Computed properties of Sr2TiMnSe6 (P-3m1)

Sr2TiMnSe6 was modelled from Ba2TiMnSe6 (P-3m1; itself a constructed crystal) by replacing Ba by Sr.

The geometry is from PBEsol (VASP, 520 eV cutoff) under symmetry constraints. Single-point runs followed with the hybrid HSE06 (VASP).

Computing times, on virtual CPUs of a shared Intel Xeon server
Method | k-points | One run
PBEsol (VASP) | 6×6×6 | not given
TM (VASP) | 6×6×6 | not given
HSE06 (VASP) | 6×6×6 | not given
PBEsol+DMFT (w2dynamics) | 6×6×6 | 14 min on 8 CPUs
One run is the wall time to compute the 10-atom cell from scratch, at fixed geometry with those k-points, plus any analysis of its bands, orbitals and charges, which differs between methods. HSE06 (VASP) takes its exact exchange from every second k-point along each axis. DMFT's k-points and times are for primitive cells, which can have fewer atoms, and one run covers its bands and all the iterations of its loop.

A machine-learned potential finds that this structure, once disturbed, distorts and gains at least 43 meV per atom. The formation energy's elemental references include antiferromagnetic fcc Mn. The anisotropy is the energy with the spins across an axis, as a mean over such directions, less that with them along it. Here that axis is the crystal's main axis of symmetry. It is the spin-orbit part alone, with no dipolar or shape energy, for a perfectly ordered crystal at 0 K, from the magnetic force theorem on a finer k-mesh than the one listed (in the first method, 11×11×11). In tests on 17 metals, PBEsol gave the measured sign for 16, but came within a factor of two for only 10. A semiconductor whose gap it closes can get the wrong sign, as MnTe did. HSE06 tends to make a metal's bands too wide and its moments too large, so a GGA is often nearer to measurement. The spins were started parallel, and another order may lie lower.

The crystal is trigonal (P-3m1). Its primitive cell in extended XYZ format, in Å:
10
Lattice="6.8017 0 0 -3.4009 5.8905 0 0 0 5.8019" pbc="T T T"
Ti 0 0 2.901
Mn 0 0 0
Se 1.751 1.011 4.42
Se 1.65 4.879 1.382
Se 5.05 1.011 4.42
Se -1.65 4.879 1.382
Se 3.401 3.868 4.42
Se 0 2.022 1.382
Sr 3.401 1.963 1.301
Sr 0 3.927 4.501

At 0 K, the machine-learned potential PET-OMat-S finds it unstable against strain.

Formation energy (eV/atom): PBEsol gives −1.198
Spin moment per atom (μB): PBEsol gives 0.28, HSE06 gives 0.31
Volume per atom (Å³): PBEsol gives 23.25
Magnetocrystalline anisotropy (positive for an easy axis), in meV/atom: PBEsol gives 0.029

It has no band gap in PBEsol, and the states at the Fermi level are mainly Se p. It has none in HSE06 either. Dynamical mean-field theory (PBEsol+DMFT in w2dynamics; U = 6 eV and J = 0.76 eV on Mn d; U = 3.7 eV and J = 0.57 eV on Ti d; a static U of 3 eV on Se p) describes the paramagnet at 600 K. Such results depend on U and J, and some true Mott insulators stay metals. The paramagnet is a metal whose carriers scatter strongly off the large moments of Mn, so no mass enhancement is given. It has unscreened d moments of up to 3.0 μB.